Computed properties of Zr3TiP2Se4 (Pm)

This crystal was built from Ti2PSe2 (R-3m; itself a constructed crystal) by replacing 75% of the Ti by Zr in an ordered pattern.

Method
Our DFT code relaxed the cell in r2SCAN+D3(BJ), with our DFT code's soft PAW datasets, plane waves to 500 eV, Gaussian smearing of 0.1 eV. A copy was also relaxed with rVV10 (our DFT code).

Computing times, on virtual CPUs of a shared AMD EPYC server
Method | k-points | One run
r2SCAN+D3(BJ) (our DFT code) | 8×5×3 | 85 s on 1 CPU
rVV10 (our DFT code) | 8×5×3 | 60 s on 1 CPU
r2SCAN (VASP) | 8×5×3 | not given
PBEsol+DMFT (w2dynamics) | 10×6×4 | not given
One run is the wall time to compute the 10-atom cell from scratch, at fixed geometry with those k-points, plus any analysis of its bands, orbitals and charges, which differs between methods. DMFT's k-points and times are for primitive cells, which can have fewer atoms, and one run covers its bands and all the iterations of its loop.

The formation energy's elemental references include orthorhombic P. The density of states is a broadened average over interpolated bands, and can be 20% or more from the value at the Fermi level itself.

Properties
Formation energy (eV/atom): r2SCAN+D3(BJ) gives −1.497, rVV10 gives −1.256
Volume per atom (Å³): r2SCAN+D3(BJ) gives 21.45, rVV10 gives 22.10
Bulk modulus (GPa): rVV10 gives 51
Density of states within 0.4 eV of E_F (states/eV per atom): r2SCAN+D3(BJ) gives 0.35, rVV10 gives 0.39

It has no band gap in r2SCAN+D3(BJ), and the states at the Fermi level are mainly Zr d, Ti d and Se p. Dynamical mean-field theory (PBEsol+DMFT in w2dynamics; U = 3.7 eV and J = 0.57 eV on Ti d; a static U of 2 eV on P p and 3 eV on Se p) describes the paramagnet at 600 K. Such results depend on U and J, and some true Mott insulators stay metals. The paramagnet is a Fermi liquid. It has a mass enhancement of 1.1 and no large unscreened d moment.

Stability
At 0 K, r2SCAN+D3(BJ) finds no imaginary vibration at the zone centre. Its r2SCAN+D3(BJ) energy of mixing from Ti2PSe2 and Zr2PSe2 in the R-3m structure is +16 meV/atom.

Structure
data_Zr3TiP2Se4
_symmetry_space_group_name_H-M 'Pm'
_symmetry_Int_Tables_number 6
_cell_length_a 6.376
_cell_length_b 3.683
_cell_length_c 9.382
_cell_angle_alpha 90
_cell_angle_beta 103.11
_cell_angle_gamma 90
loop_
_atom_site_label
_atom_site_fract_x
_atom_site_fract_y
_atom_site_fract_z
P1 0.0042 0 0.9928
P2 0.4918 0.5 0.9954
Zr1 0.3885 0 0.1662
Zr2 0.8868 0.5 0.1598
Zr3 0.6095 0 0.8303
Ti1 0.1143 0.5 0.8409
Se1 0.7354 0.5 0.6617
Se2 0.2079 0 0.6706
Se3 0.2783 0.5 0.3426
Se4 0.7832 0 0.3396